Relaxed structures from a DFT study of C on O's site in HfZrO4 (P21)

They can include metastable forms and reference structures, such as a clean host or a free molecule. Learned potentials proposed many of the starting structures, and made any amorphous part.

A periodic cell (CHf32O127Zr32, charge +2), relaxed in r2SCAN:
192
Lattice="10.1016 -10.1551 -0.0009 -10.1016 -10.1551 0.0009 -10.097 0 -10.5312" pbc="T T T"
Hf -13.976 -15.223 -10.376
Hf -8.938 -15.227 -10.362
Hf -19.095 -10.179 -10.441
Hf -8.91 -10.161 -10.361
Hf -3.895 -10.129 -10.372
Hf -13.973 -5.082 -10.355
Hf -8.926 -5.09 -10.383
Hf -13.975 -10.147 -10.344
O -7.918 -17.086 -9.784
O -7.894 -11.97 -9.824
O -12.935 -11.941 -9.841
O -2.791 -11.885 -9.772
O -12.957 -6.89 -9.844
O -7.904 -6.873 -9.837
O -2.851 -6.856 -9.836
O -7.855 -1.743 -9.839
O -10.274 -19.017 -9.423
O -10.286 -8.882 -9.353
O -10.291 -13.953 -9.333
O -5.227 -13.954 -9.313
O -15.41 -8.894 -9.27
O -5.277 -8.865 -9.319
O -10.269 -3.808 -9.342
O -5.234 -3.795 -9.332
O -0.164 -11.454 -9.214
O -10.307 -16.48 -9.133
O -5.231 -16.499 -9.128
O -15.304 -11.421 -9.119
O -10.268 -11.422 -9.132
O -5.214 -11.418 -9.131
O -10.287 -6.335 -9.128
O -5.241 -6.323 -9.139
O -7.947 -14.565 -8.6
O -12.989 -14.524 -8.614
O -2.87 -14.522 -8.606
O -7.945 -9.456 -8.6
O -12.984 -9.436 -8.62
O -2.951 -9.378 -8.65
O -7.932 -4.367 -8.62
O -8.265 -19.828 -8.143
Zr -8.966 -17.705 -8.077
Zr -13.941 -12.686 -8.073
Zr -8.911 -12.701 -8.061
Zr -3.864 -12.694 -8.06
Zr -13.942 -7.59 -8.055
Zr -8.91 -7.599 -8.073
Zr -3.895 -7.573 -8.077
Zr -8.835 -2.534 -8.145
Zr -1.292 -10.225 -7.93
Zr -11.317 -15.231 -7.732
Zr -6.233 -15.242 -7.722
Zr -16.242 -10.179 -7.654
Zr -11.267 -10.143 -7.738
Zr -6.228 -10.143 -7.735
Zr -6.221 -5.061 -7.722
Zr -11.244 -5.024 -7.737
O -7.209 -17.144 -7.187
O -12.232 -11.995 -7.197
O -7.185 -12.001 -7.196
O -2.081 -12.039 -7.165
O -12.241 -6.875 -7.191
O -7.195 -6.912 -7.193
O -2.168 -6.916 -7.176
O -7.138 -1.888 -7.195
C 0.784 -9.655 -7.084
O -9.908 -14.028 -6.672
O -4.856 -13.968 -6.663
O 0.418 -11.019 -6.699
O -9.904 -8.862 -6.678
O -4.833 -8.88 -6.657
O -4.845 -3.798 -6.658
O -14.882 -8.874 -6.645
O -9.905 -3.62 -6.644
O -4.857 -16.497 -6.465
O -14.914 -11.409 -6.477
O -9.882 -11.435 -6.473
O -4.817 -11.421 -6.473
O 0.195 -6.508 -6.459
O -9.889 -6.27 -6.475
O -4.857 -6.332 -6.461
O -7.244 -14.512 -5.965
O -12.269 -9.412 -5.968
O -7.229 -9.418 -5.958
O -2.075 -9.429 -6.041
O -7.229 -4.35 -5.955
O -2.198 -4.349 -5.962
O -2.183 -14.499 -5.938
O 3.091 -9.531 -5.829
Hf -6.187 -17.78 -5.415
Hf -1.24 -12.752 -5.373
Hf -11.264 -12.701 -5.438
Hf -6.209 -12.689 -5.444
Hf -11.26 -7.592 -5.444
Hf -6.218 -7.614 -5.43
Hf -1.267 -7.621 -5.384
Hf -6.186 -2.545 -5.434
Hf -8.92 -15.268 -5.1
Hf -3.889 -15.235 -5.086
Hf -8.916 -10.155 -5.102
Hf -13.944 -10.134 -5.08
Hf -3.853 -10.127 -5.114
Hf -8.903 -5.062 -5.077
Hf -3.891 -5.056 -5.092
Hf 1.361 -10.16 -4.952
O -2.845 -17.025 -4.568
O -7.88 -11.954 -4.568
O 2.224 -12.016 -4.552
O -2.864 -11.932 -4.565
O -7.89 -6.868 -4.562
O -2.87 -6.859 -4.556
O 2.217 -6.902 -4.568
O -2.828 -1.794 -4.564
O -0.109 -8.876 -4.163
O -5.246 -13.942 -4.059
O -10.279 -8.879 -4.088
O -5.22 -8.874 -4.059
O -5.247 -3.804 -4.053
O -0.182 -3.813 -4.081
O -0.195 -13.974 -4.041
O 4.904 -8.858 -4.023
O -5.226 -16.482 -3.864
O -0.177 -16.499 -3.868
O -10.267 -11.429 -3.875
O -5.214 -11.387 -3.868
O -0.157 -11.435 -3.925
O 4.892 -11.416 -3.865
O -0.194 -6.345 -3.865
O -5.228 -6.34 -3.849
O -7.951 -14.551 -3.363
O -2.884 -14.501 -3.354
O -2.827 -9.392 -3.412
O -2.874 -19.587 -3.345
O 2.156 -14.546 -3.315
O -7.93 -9.448 -3.328
O 2.222 -9.412 -3.261
O -2.891 -4.365 -3.348
Zr -3.866 -17.746 -2.798
Zr -8.902 -12.702 -2.825
Zr -3.874 -12.676 -2.789
Zr 1.194 -12.706 -2.776
Zr -8.917 -7.602 -2.806
Zr -3.884 -7.605 -2.772
Zr 1.184 -7.586 -2.795
Zr -3.86 -2.536 -2.796
Zr -6.237 -15.216 -2.463
Zr -1.183 -15.223 -2.466
Zr -11.286 -10.151 -2.5
Zr -6.235 -10.152 -2.463
Zr -1.169 -10.161 -2.494
Zr -1.185 -5.065 -2.475
Zr 3.925 -10.153 -2.434
Zr -6.229 -5.077 -2.448
O -2.153 -17.05 -1.935
O -7.198 -11.98 -1.929
O -2.14 -11.98 -1.948
O 2.907 -11.995 -1.916
O -7.208 -6.924 -1.895
O -2.164 -6.901 -1.931
O 2.886 -6.886 -1.915
O -2.157 -1.834 -1.917
O -9.929 -8.896 -1.451
O -4.868 -13.953 -1.404
O 0.19 -13.968 -1.39
O -4.888 -8.883 -1.377
O 0.173 -8.888 -1.442
O 5.253 -8.874 -1.379
O -4.867 -3.809 -1.392
O 0.18 -3.809 -1.417
O -4.857 -16.489 -1.207
O 0.203 -16.504 -1.198
O -9.896 -11.431 -1.235
O -4.843 -11.415 -1.198
O 0.209 -11.422 -1.217
O 5.262 -11.429 -1.191
O -4.852 -6.345 -1.192
O 0.189 -6.35 -1.206
O -2.203 -14.476 -0.707
O 2.855 -14.509 -0.676
O -2.215 -9.42 -0.735
O 2.869 -9.419 -0.679
O 7.903 -9.419 -0.709
O -2.208 -4.331 -0.697
O 2.843 -4.313 -0.707
O -7.272 -9.417 -0.587
Hf -1.196 -17.762 -0.2
Hf -6.2 -12.686 -0.175
Hf -1.163 -12.684 -0.172
Hf 3.88 -12.701 -0.161
Hf -6.222 -7.61 -0.152
Hf -1.182 -7.627 -0.182
Hf 3.868 -7.605 -0.168
Hf -1.18 -2.552 -0.191

A periodic cell (CHf32O127Zr32, charge +4), relaxed in r2SCAN:
192
Lattice="10.1016 -10.1551 -0.0009 -10.1016 -10.1551 0.0009 -10.097 0 -10.5312" pbc="T T T"
Hf -13.994 -15.232 -10.393
Hf -8.951 -15.189 -10.384
Hf -19.074 -10.164 -10.386
Hf -13.959 -10.151 -10.377
Hf -8.931 -10.156 -10.36
Hf -3.913 -10.101 -10.363
Hf -13.975 -5.079 -10.352
Hf -8.934 -5.097 -10.394
O -7.9 -17.01 -9.863
O -7.893 -11.952 -9.813
O -12.931 -11.933 -9.828
O -12.956 -6.873 -9.825
O -7.919 -6.876 -9.844
O -2.877 -6.858 -9.841
O -7.839 -1.758 -9.825
O -2.666 -11.738 -9.607
O -10.306 -8.876 -9.351
O -10.301 -13.924 -9.328
O -5.227 -13.941 -9.3
O -15.368 -8.907 -9.323
O -5.295 -8.868 -9.333
O -0.179 -8.867 -9.259
O -10.268 -3.819 -9.336
O -5.244 -3.806 -9.341
O -10.361 -16.433 -9.187
O -5.23 -16.5 -9.119
O -15.273 -11.453 -9.14
O -0.105 -11.478 -9.135
O -10.278 -11.403 -9.118
O -5.188 -11.419 -9.127
O -10.293 -6.339 -9.148
O -5.26 -6.326 -9.149
O -7.973 -14.565 -8.601
O -12.989 -14.52 -8.642
O -2.859 -14.465 -8.632
O -13.018 -9.454 -8.605
O -7.958 -9.449 -8.604
O -2.961 -9.339 -8.64
O -7.946 -4.379 -8.621
O -7.982 -19.699 -8.414
Zr -8.924 -17.545 -8.152
Zr -13.906 -12.717 -8.072
Zr -8.924 -12.679 -8.055
Zr -13.946 -7.608 -8.06
Zr -8.92 -7.601 -8.073
Zr -3.908 -7.547 -8.071
Zr -8.815 -2.586 -8.11
Zr -3.883 -12.698 -8.036
Zr -1.433 -10.362 -7.945
Zr -16.155 -10.246 -7.776
Zr -11.246 -5.036 -7.773
Zr -11.318 -15.202 -7.72
Zr -6.242 -15.205 -7.73
Zr -11.279 -10.127 -7.731
Zr -6.244 -10.139 -7.734
Zr -6.219 -5.071 -7.735
O -7.204 -17.03 -7.18
O -12.24 -11.977 -7.182
O -7.181 -12.002 -7.193
O -12.243 -6.908 -7.215
O -7.212 -6.903 -7.196
O -2.207 -6.85 -7.165
O -7.161 -1.848 -7.174
C 1.462 -9.352 -7.143
O -2.067 -12.064 -7.023
O 0.592 -10.428 -6.821
O -9.912 -13.997 -6.661
O -4.855 -8.865 -6.668
O -9.931 -8.844 -6.661
O -4.86 -3.797 -6.663
O -4.851 -13.96 -6.641
O 0.126 -13.707 -6.59
O -15.063 -8.887 -6.642
O -4.857 -16.501 -6.468
O -14.922 -11.413 -6.469
O -9.899 -11.411 -6.46
O -4.817 -11.409 -6.469
O 0.166 -6.464 -6.474
O -4.879 -6.318 -6.464
O -9.9 -6.248 -6.492
O 2.546 -9.414 -6.164
O -2.068 -9.386 -6.094
O -2.247 -14.647 -6.028
O -7.239 -14.492 -5.952
O -12.334 -9.37 -5.973
O -7.249 -9.417 -5.963
O -7.252 -4.324 -5.976
O -2.221 -4.306 -5.972
Hf -6.224 -17.704 -5.433
Hf -11.269 -12.681 -5.422
Hf -6.23 -12.669 -5.429
Hf -11.276 -7.575 -5.444
Hf -6.236 -7.613 -5.434
Hf -1.294 -7.578 -5.394
Hf -6.179 -2.566 -5.436
Hf -1.453 -13.027 -5.182
Hf -3.95 -15.257 -5.088
Hf -8.936 -15.24 -5.103
Hf -13.962 -10.14 -5.07
Hf -8.939 -10.14 -5.087
Hf -3.861 -10.088 -5.122
Hf -8.89 -5.079 -5.082
Hf -3.898 -5.047 -5.094
Hf 1.192 -10.329 -4.777
O -7.905 -11.944 -4.568
O -7.915 -6.881 -4.57
O 2.192 -6.874 -4.57
O -2.888 -6.835 -4.556
O -2.863 -16.997 -4.533
O 2.218 -12.037 -4.518
O -2.886 -11.821 -4.516
O -2.832 -1.77 -4.539
O -0.157 -8.891 -4.166
O -10.321 -8.877 -4.064
O -5.239 -8.863 -4.066
O 4.807 -8.88 -4.09
O -5.248 -3.801 -4.05
O -0.201 -3.804 -4.072
O -0.125 -14.027 -3.994
O -5.237 -13.945 -4.038
O -5.256 -16.488 -3.882
O -0.201 -16.514 -3.879
O -0.194 -11.506 -3.86
O -5.248 -11.374 -3.874
O 4.874 -11.423 -3.861
O -5.24 -6.331 -3.859
O -0.212 -6.34 -3.871
O -10.287 -11.418 -3.844
O -2.707 -14.269 -3.561
O -7.969 -14.534 -3.36
O 2.225 -9.426 -3.351
O -2.839 -9.345 -3.42
O -2.92 -19.587 -3.325
O 2.179 -14.572 -3.312
O -7.962 -9.442 -3.323
O -2.897 -4.347 -3.347
Zr -3.88 -17.763 -2.796
Zr -8.919 -12.686 -2.814
Zr -3.916 -12.626 -2.788
Zr -8.932 -7.603 -2.797
Zr -3.898 -7.585 -2.775
Zr 1.159 -7.582 -2.809
Zr -3.859 -2.531 -2.785
Zr 1.221 -12.778 -2.707
Zr -6.269 -15.214 -2.462
Zr -1.185 -15.248 -2.452
Zr -1.23 -10.155 -2.465
Zr -11.3 -10.139 -2.461
Zr -6.261 -10.136 -2.465
Zr -1.197 -5.051 -2.47
Zr 3.917 -10.158 -2.429
Zr -6.213 -5.081 -2.445
O -2.199 -17.022 -1.91
O -7.21 -11.984 -1.931
O 2.911 -11.979 -1.91
O -2.192 -11.927 -1.905
O -7.2 -6.927 -1.919
O -2.181 -6.873 -1.919
O 2.862 -6.893 -1.931
O -2.187 -1.801 -1.853
O 0.16 -8.891 -1.455
O -4.867 -13.963 -1.431
O 0.159 -13.985 -1.375
O -9.939 -8.882 -1.382
O -4.886 -8.882 -1.402
O 5.232 -8.875 -1.394
O -4.868 -3.802 -1.377
O 0.172 -3.796 -1.403
O -4.882 -16.494 -1.223
O 0.184 -16.499 -1.214
O -9.91 -11.416 -1.187
O -4.866 -11.41 -1.2
O 0.198 -11.439 -1.198
O 5.266 -11.42 -1.173
O -4.856 -6.338 -1.188
O 0.185 -6.342 -1.223
O -2.242 -14.46 -0.761
O 2.83 -14.455 -0.699
O -2.219 -9.39 -0.728
O 2.84 -9.414 -0.714
O 7.888 -9.385 -0.689
O -2.222 -4.292 -0.693
O 2.839 -4.324 -0.71
O -7.277 -9.414 -0.615
Hf -1.198 -17.765 -0.158
Hf -6.215 -12.703 -0.192
Hf -1.181 -12.676 -0.163
Hf 3.877 -12.687 -0.153
Hf -6.217 -7.612 -0.174
Hf -1.181 -7.605 -0.184
Hf 3.845 -7.606 -0.178
Hf -1.161 -2.543 -0.165

A periodic cell (CHf32O127Zr32, charge -1, atomic moments summing to 0.7 μB), relaxed in r2SCAN:
192
Lattice="10.1016 -10.1551 -0.0009 -10.1016 -10.1551 0.0009 -10.097 0 -10.5312" pbc="T T T"
Hf -13.977 -15.226 -10.358
Hf -8.927 -15.223 -10.371
Hf -19.02 -10.146 -10.368
Hf -13.98 -10.147 -10.356
Hf -8.927 -10.145 -10.353
Hf -3.877 -10.14 -10.357
Hf -13.977 -5.065 -10.358
Hf -8.927 -5.062 -10.352
O -7.879 -17.006 -9.889
O -12.946 -11.946 -9.829
O -7.896 -11.948 -9.827
O -2.847 -11.942 -9.828
O -12.946 -6.863 -9.828
O -7.902 -6.869 -9.826
O -2.856 -6.871 -9.836
O -7.9 -1.805 -9.839
O -0.182 -8.872 -9.395
O -5.245 -13.952 -9.333
O -10.291 -13.944 -9.335
O -15.331 -8.866 -9.335
O -10.299 -8.872 -9.318
O -5.259 -8.877 -9.331
O -10.3 -3.792 -9.327
O -5.248 -3.797 -9.331
O -10.307 -16.477 -9.153
O -5.225 -16.489 -9.129
O -15.327 -11.415 -9.129
O -10.281 -11.413 -9.125
O -5.229 -11.414 -9.123
O -0.173 -11.407 -9.137
O -10.282 -6.332 -9.12
O -5.235 -6.335 -9.124
O -7.901 -19.608 -8.647
O -12.996 -14.513 -8.613
O -7.946 -14.528 -8.608
O -2.892 -14.52 -8.605
O -12.988 -9.441 -8.606
O -7.951 -9.441 -8.602
O -2.902 -9.416 -8.624
O -7.948 -4.367 -8.602
Zr -8.921 -17.748 -8.088
Zr -13.969 -12.677 -8.062
Zr -8.921 -12.685 -8.064
Zr -3.86 -12.678 -8.058
Zr -13.965 -7.597 -8.062
Zr -8.922 -7.598 -8.059
Zr -3.872 -7.6 -8.057
Zr -8.921 -2.506 -8.059
Zr -11.294 -15.223 -7.729
Zr -6.235 -15.23 -7.729
Zr -16.336 -10.137 -7.716
Zr -11.284 -10.14 -7.729
Zr -6.242 -10.143 -7.735
Zr -1.179 -10.098 -7.738
Zr -11.284 -5.056 -7.726
Zr -6.239 -5.06 -7.729
O -7.181 -17.073 -7.185
O -12.254 -11.981 -7.19
O -7.213 -11.988 -7.188
O -2.161 -11.991 -7.176
O -12.253 -6.903 -7.187
O -7.215 -6.903 -7.189
O -2.197 -6.859 -7.173
O -7.189 -1.848 -7.199
O -9.92 -13.961 -6.665
O -4.87 -13.958 -6.667
O -14.938 -8.872 -6.667
O -9.92 -8.876 -6.666
O -4.898 -8.876 -6.674
O -9.92 -3.793 -6.665
O -4.867 -3.806 -6.673
C 0.265 -8.883 -6.644
O -9.915 -16.495 -6.467
O -4.844 -16.493 -6.461
O -14.936 -11.424 -6.461
O -9.904 -11.417 -6.465
O -4.866 -11.418 -6.463
O 0.214 -11.412 -6.468
O -9.906 -6.332 -6.463
O -4.872 -6.338 -6.458
O -7.258 -14.495 -5.963
O -2.199 -14.489 -5.961
O -12.296 -9.412 -5.961
O -7.262 -9.412 -5.966
O -2.287 -9.389 -5.974
O -7.251 -4.337 -5.96
O -2.208 -4.317 -5.96
O 2.951 -9.485 -5.912
Hf -6.227 -17.779 -5.435
Hf -11.275 -12.686 -5.435
Hf -6.232 -12.695 -5.436
Hf -1.171 -12.67 -5.439
Hf -1.172 -7.67 -5.439
Hf -11.275 -7.607 -5.435
Hf -6.233 -7.609 -5.436
Hf -6.221 -2.53 -5.437
Hf -8.936 -15.239 -5.089
Hf -3.878 -15.227 -5.094
Hf -3.905 -10.154 -5.086
Hf -13.979 -10.145 -5.095
Hf -8.932 -10.149 -5.095
Hf -8.931 -5.065 -5.095
Hf -3.875 -5.081 -5.096
Hf 1.175 -10.119 -5.048
O -2.847 -17.025 -4.566
O -7.905 -11.952 -4.567
O 2.211 -11.985 -4.553
O -2.855 -11.95 -4.561
O -7.908 -6.87 -4.573
O -2.868 -6.878 -4.551
O 2.205 -6.875 -4.554
O -2.844 -1.79 -4.561
O -5.249 -13.957 -4.066
O -0.199 -13.951 -4.067
O -10.298 -8.874 -4.072
O -5.263 -8.876 -4.064
O 4.87 -8.872 -4.051
O -5.244 -3.799 -4.067
O -0.199 -3.796 -4.064
O -0.236 -8.867 -3.96
O -5.23 -16.493 -3.856
O -0.185 -16.491 -3.867
O -10.285 -11.415 -3.863
O -5.249 -11.429 -3.857
O -0.187 -11.412 -3.856
O 4.874 -11.413 -3.858
O -5.24 -6.34 -3.861
O -0.171 -6.33 -3.849
O -2.89 -19.595 -3.345
O -7.946 -14.522 -3.338
O -2.899 -14.523 -3.339
O 2.151 -14.531 -3.339
O -2.916 -9.459 -3.327
O -7.948 -9.447 -3.348
O 2.164 -9.416 -3.313
O -2.895 -4.367 -3.338
Zr -3.868 -17.756 -2.797
Zr -8.921 -12.681 -2.798
Zr -3.87 -12.68 -2.798
Zr 1.184 -12.681 -2.802
Zr -8.917 -7.599 -2.804
Zr -3.868 -7.603 -2.8
Zr 1.171 -7.59 -2.775
Zr -3.866 -2.524 -2.798
Zr -6.236 -15.22 -2.464
Zr -1.184 -15.214 -2.472
Zr -11.286 -10.137 -2.47
Zr -6.237 -10.14 -2.468
Zr 3.872 -10.138 -2.461
Zr -6.235 -5.063 -2.469
Zr -1.186 -5.061 -2.463
Zr -1.189 -10.132 -2.445
O -2.158 -17.053 -1.931
O -7.21 -11.984 -1.924
O -2.161 -11.988 -1.92
O 2.892 -11.977 -1.919
O -7.199 -6.908 -1.945
O -2.156 -6.905 -1.915
O 2.893 -6.897 -1.909
O -2.158 -1.825 -1.921
O -4.871 -13.956 -1.403
O 0.176 -13.953 -1.406
O -9.923 -8.874 -1.427
O -4.867 -8.881 -1.404
O 0.189 -8.871 -1.363
O 5.231 -8.873 -1.399
O -4.87 -3.797 -1.403
O 0.181 -3.797 -1.4
O -4.857 -16.492 -1.196
O 0.198 -16.488 -1.215
O -9.907 -11.413 -1.207
O -4.857 -11.414 -1.197
O 0.196 -11.412 -1.195
O 5.248 -11.414 -1.197
O -4.851 -6.332 -1.2
O 0.19 -6.33 -1.187
O -2.203 -14.488 -0.699
O 2.848 -14.478 -0.707
O -7.249 -9.404 -0.72
O -2.204 -9.401 -0.689
O 2.852 -9.412 -0.687
O 7.891 -9.406 -0.711
O -2.205 -4.325 -0.694
O 2.846 -4.333 -0.696
Hf -1.176 -17.756 -0.18
Hf -6.226 -12.686 -0.168
Hf -1.175 -12.685 -0.169
Hf 3.877 -12.684 -0.168
Hf -6.217 -7.609 -0.178
Hf -1.174 -7.603 -0.156
Hf 3.873 -7.607 -0.164
Hf -1.172 -2.521 -0.165

A periodic cell (CHf32O127Zr32, charge +1, atomic moments summing to 0.7 μB), relaxed in r2SCAN:
192
Lattice="10.1016 -10.1551 -0.0009 -10.1016 -10.1551 0.0009 -10.097 0 -10.5312" pbc="T T T"
Hf -13.979 -15.224 -10.371
Hf -8.931 -15.242 -10.352
Hf -19.022 -10.148 -10.408
Hf -13.979 -10.144 -10.359
Hf -8.922 -10.145 -10.357
Hf -3.918 -10.119 -10.383
Hf -13.979 -5.077 -10.365
Hf -8.931 -5.074 -10.383
O -7.869 -1.789 -9.878
O -7.906 -17.053 -9.824
O -7.903 -11.956 -9.826
O -12.947 -11.947 -9.841
O -2.775 -11.847 -9.76
O -12.955 -6.868 -9.838
O -7.918 -6.865 -9.835
O -2.859 -6.858 -9.835
O -0.207 -8.904 -9.411
O -10.297 -13.966 -9.335
O -5.226 -13.945 -9.328
O -15.339 -8.87 -9.331
O -10.303 -8.871 -9.325
O -5.303 -8.858 -9.33
O -10.286 -3.804 -9.347
O -5.242 -3.791 -9.335
O -0.142 -11.451 -9.182
O -10.291 -16.521 -9.133
O -5.23 -16.49 -9.127
O -15.323 -11.409 -9.13
O -10.282 -11.419 -9.134
O -5.224 -11.414 -9.142
O -10.294 -6.323 -9.123
O -5.255 -6.317 -9.139
O -7.927 -19.627 -8.629
O -12.992 -14.527 -8.61
O -7.936 -14.531 -8.614
O -2.878 -14.507 -8.61
O -12.98 -9.435 -8.618
O -7.968 -9.442 -8.597
O -3.006 -9.373 -8.648
O -7.946 -4.349 -8.624
Zr -8.837 -2.524 -8.154
Zr -8.92 -17.822 -8.089
Zr -13.958 -12.677 -8.07
Zr -8.924 -12.698 -8.068
Zr -3.881 -12.687 -8.066
Zr -13.95 -7.59 -8.059
Zr -8.924 -7.584 -8.068
Zr -3.915 -7.565 -8.07
Zr -1.352 -10.217 -7.966
Zr -11.303 -15.263 -7.739
Zr -6.244 -15.24 -7.725
Zr -16.308 -10.133 -7.724
Zr -11.278 -10.134 -7.733
Zr -6.251 -10.138 -7.746
Zr -11.261 -5.005 -7.74
Zr -6.229 -5.05 -7.726
O -7.213 -17.097 -7.186
O -12.251 -11.978 -7.194
O -7.203 -11.995 -7.198
O -2.096 -12.043 -7.17
O -12.247 -6.86 -7.194
O -7.214 -6.891 -7.194
O -2.189 -6.916 -7.185
O -7.2 -1.828 -7.191
O -9.916 -14.021 -6.678
O -4.864 -13.963 -6.668
C 0.274 -9.343 -6.692
O -14.933 -8.869 -6.67
O -4.891 -8.869 -6.672
O -9.92 -8.842 -6.666
O -4.863 -3.797 -6.67
O 0.283 -10.78 -6.619
O -9.918 -3.567 -6.646
O -4.855 -16.493 -6.465
O -14.937 -11.415 -6.472
O -9.898 -11.426 -6.475
O -4.844 -11.419 -6.486
O 0.187 -6.491 -6.464
O -4.874 -6.327 -6.466
O -9.902 -6.24 -6.477
O -7.254 -14.51 -5.963
O -12.295 -9.388 -5.973
O -7.26 -9.408 -5.971
O -2.226 -9.443 -6.026
O -7.254 -4.32 -5.973
O -2.204 -4.339 -5.973
O -2.184 -14.492 -5.937
O 2.961 -9.465 -5.904
Hf -6.211 -17.771 -5.432
Hf -11.275 -12.7 -5.445
Hf -6.232 -12.694 -5.445
Hf -1.259 -12.727 -5.366
Hf -1.222 -7.704 -5.442
Hf -11.27 -7.576 -5.445
Hf -6.238 -7.608 -5.438
Hf -6.201 -2.527 -5.444
Hf -8.942 -15.275 -5.107
Hf -3.897 -15.231 -5.088
Hf -13.966 -10.139 -5.1
Hf -8.938 -10.145 -5.099
Hf -3.907 -10.133 -5.109
Hf -3.876 -5.075 -5.101
Hf -8.909 -5.046 -5.075
Hf 1.322 -10.105 -4.886
O -2.851 -17.02 -4.567
O 2.207 -11.978 -4.555
O -7.903 -11.95 -4.578
O -2.896 -11.946 -4.569
O -2.844 -6.891 -4.575
O 2.197 -6.91 -4.556
O -7.902 -6.847 -4.569
O -2.839 -1.795 -4.568
O -5.255 -13.951 -4.065
O -10.304 -8.868 -4.081
O -5.256 -8.87 -4.067
O 4.876 -8.871 -4.051
O -5.247 -3.802 -4.075
O -0.195 -3.804 -4.083
O -0.204 -13.965 -4.047
O -0.189 -8.871 -3.998
O -5.235 -16.489 -3.867
O -0.184 -16.49 -3.87
O -10.286 -11.418 -3.874
O -5.248 -11.409 -3.878
O -0.174 -11.425 -3.907
O 4.878 -11.418 -3.865
O -5.221 -6.341 -3.86
O -0.187 -6.331 -3.858
O -7.96 -14.547 -3.361
O -2.892 -14.502 -3.355
O -7.948 -9.436 -3.358
O -2.884 -9.442 -3.373
O -2.899 -4.371 -3.352
O -2.893 -19.596 -3.347
O 2.156 -14.523 -3.328
O 2.216 -9.382 -3.233
Zr -3.868 -17.751 -2.806
Zr -8.914 -12.688 -2.822
Zr -3.885 -12.673 -2.794
Zr 1.178 -12.699 -2.775
Zr -8.925 -7.6 -2.807
Zr -3.867 -7.608 -2.795
Zr 1.155 -7.558 -2.761
Zr -3.865 -2.535 -2.807
Zr -6.244 -15.217 -2.469
Zr -1.193 -15.219 -2.464
Zr -11.287 -10.14 -2.481
Zr -6.242 -10.137 -2.483
Zr -1.185 -10.137 -2.455
Zr -6.229 -5.073 -2.464
Zr -1.192 -5.06 -2.482
Zr 3.918 -10.153 -2.433
O -2.161 -17.052 -1.933
O -7.198 -11.989 -1.948
O -2.152 -11.988 -1.942
O 2.892 -11.984 -1.921
O -7.211 -6.905 -1.921
O -2.162 -6.9 -1.924
O 2.876 -6.875 -1.906
O -2.17 -1.825 -1.915
O -4.872 -13.954 -1.409
O 0.18 -13.964 -1.397
O -9.927 -8.88 -1.435
O -4.868 -8.879 -1.408
O 0.188 -8.873 -1.378
O 5.239 -8.872 -1.391
O -4.876 -3.805 -1.407
O 0.175 -3.803 -1.418
O -4.859 -16.492 -1.207
O 0.192 -16.496 -1.205
O -9.901 -11.42 -1.226
O -4.847 -11.41 -1.213
O 0.196 -11.415 -1.21
O 5.252 -11.429 -1.195
O -4.858 -6.34 -1.197
O 0.176 -6.331 -1.196
O -2.208 -14.484 -0.705
O 2.846 -14.498 -0.693
O -7.249 -9.405 -0.718
O -2.209 -9.405 -0.715
O 2.869 -9.421 -0.67
O 7.882 -9.406 -0.709
O -2.218 -4.311 -0.702
O 2.844 -4.322 -0.709
Hf -1.19 -17.761 -0.189
Hf -6.198 -12.687 -0.191
Hf -1.173 -12.691 -0.171
Hf 3.862 -12.7 -0.168
Hf -6.223 -7.615 -0.171
Hf -1.182 -7.611 -0.161
Hf 3.856 -7.595 -0.17
Hf -1.171 -2.529 -0.194
